Relaxed structures from a DFT study of the reaction BH3(g) → BH2* + H* (dissociative adsorption) at the two atoms of one dimer (bare Si and bare Si) on otherwise Br-covered Si(001)-2×1

They can include metastable forms and reference structures, such as a clean host or a free molecule. Learned potentials proposed many of the starting structures, and made any amorphous part.

A slab (BBr14H35Si112), relaxed in r2SCAN+rVV10 with the first 64 atoms held:
162
Lattice="15.3748 0 0 0 15.3748 0 0 0 25" pbc="T T F"
H 1.922 0.789 6
H 5.766 0.789 6
H 9.609 0.789 6
H 13.453 0.789 6
H 1.922 3.055 6
H 5.766 3.055 6
H 9.609 3.055 6
H 13.453 3.055 6
H 1.922 4.633 6
H 5.766 4.633 6
H 9.609 4.633 6
H 13.453 4.633 6
H 1.922 6.899 6
H 5.766 6.899 6
H 9.609 6.899 6
H 13.453 6.899 6
H 1.922 8.476 6
H 5.766 8.476 6
H 9.609 8.476 6
H 13.453 8.476 6
H 1.922 10.742 6
H 5.766 10.742 6
H 9.609 10.742 6
H 13.453 10.742 6
H 1.922 12.32 6
H 5.766 12.32 6
H 9.609 12.32 6
H 13.453 12.32 6
H 1.922 14.586 6
H 5.766 14.586 6
H 9.609 14.586 6
H 13.453 14.586 6
Si 1.922 1.922 6.968
Si 5.766 1.922 6.968
Si 9.609 1.922 6.968
Si 13.453 1.922 6.968
Si 1.922 5.766 6.968
Si 5.766 5.766 6.968
Si 9.609 5.766 6.968
Si 13.453 5.766 6.968
Si 1.922 9.609 6.968
Si 5.766 9.609 6.968
Si 9.609 9.609 6.968
Si 13.453 9.609 6.968
Si 1.922 13.453 6.968
Si 5.766 13.453 6.968
Si 9.609 13.453 6.968
Si 13.453 13.453 6.968
Si 0 1.922 8.327
Si 3.844 1.922 8.327
Si 7.687 1.922 8.327
Si 11.531 1.922 8.327
Si 0 5.766 8.327
Si 3.844 5.766 8.327
Si 7.687 5.766 8.327
Si 11.531 5.766 8.327
Si 0 9.609 8.327
Si 3.844 9.609 8.327
Si 7.687 9.609 8.327
Si 11.531 9.609 8.327
Si 0 13.453 8.327
Si 3.844 13.453 8.327
Si 7.687 13.453 8.327
Si 11.531 13.453 8.327
Si 3.876 0 9.685
Si 7.66 0 9.688
Si 11.557 0 9.688
Si 15.342 0 9.686
Si 3.877 3.844 9.686
Si 7.652 3.84 9.678
Si 11.566 3.84 9.677
Si 15.344 3.843 9.684
Si 3.878 7.687 9.686
Si 7.659 7.687 9.687
Si 11.554 7.687 9.687
Si 15.342 7.687 9.685
Si 3.878 11.53 9.686
Si 7.652 11.535 9.678
Si 11.566 11.534 9.677
Si 15.344 11.531 9.684
Si 9.609 3.83 10.941
Si 9.609 11.545 10.941
Si 1.922 0 10.963
Si 9.609 0 10.98
Si 1.923 3.843 10.962
Si 1.922 7.687 10.961
Si 9.606 7.687 10.976
Si 1.923 11.532 10.962
Si 5.768 0 11.122
Si 13.448 0 11.124
Si 5.769 3.847 11.124
Si 13.452 3.842 11.119
Si 5.769 7.687 11.125
Si 13.447 7.687 11.12
Si 5.769 11.528 11.124
Si 13.452 11.532 11.119
Si 1.922 1.921 12.285
Si 9.608 1.93 12.294
Si 9.596 5.737 12.265
Si 1.923 5.765 12.282
Si 1.923 9.609 12.282
Si 9.596 9.638 12.265
Si 9.608 13.445 12.294
Si 1.922 13.453 12.285
Si 5.767 1.923 12.52
Si 13.449 1.924 12.522
Si 5.778 5.767 12.528
Si 13.451 5.765 12.518
Si 5.778 9.607 12.528
Si 13.451 9.609 12.518
Si 5.767 13.452 12.52
Si 13.449 13.451 12.522
Si 11.421 5.725 13.749
Si 11.421 9.65 13.75
Si 0.093 1.921 13.766
Si 3.751 1.922 13.767
Si 7.778 1.926 13.778
Si 11.437 1.926 13.782
Si 0.095 5.766 13.764
Si 3.751 5.767 13.765
Si 7.801 5.768 13.776
Si 0.095 9.608 13.764
Si 3.751 9.607 13.765
Si 7.801 9.606 13.775
Si 7.778 13.449 13.778
Si 11.437 13.448 13.782
Si 0.093 13.453 13.766
Si 3.751 13.453 13.767
Si 10.678 7.687 14.769
Si 0.714 0 14.977
Si 3.129 0 14.977
Si 8.399 0 14.979
Si 10.814 0 14.981
Si 0.714 3.843 14.973
Si 3.128 3.845 14.975
Si 8.387 3.849 14.994
Si 10.8 3.841 15.001
Si 0.707 7.687 14.98
Si 3.134 7.687 14.981
Si 8.325 7.687 15.016
Si 0.714 11.531 14.973
Si 3.128 11.53 14.975
Si 8.386 11.525 14.994
Si 10.8 11.534 15.001
H 10.889 7.688 16.351
B 9.488 7.688 16.687
Br 3.98 7.688 17.041
Br 15.226 7.686 17.037
Br 3.861 0 17.074
Br 7.673 -0.001 17.079
Br 11.541 0.001 17.081
Br 15.356 -0.001 17.074
Br 3.842 3.843 17.078
Br 15.364 3.84 17.073
Br 7.636 3.92 17.086
Br 11.561 3.957 17.088
Br 11.56 11.42 17.088
Br 3.842 11.534 17.078
Br 7.634 11.453 17.085
Br 15.363 11.533 17.073
H 9.503 6.645 17.27
H 9.503 8.733 17.267
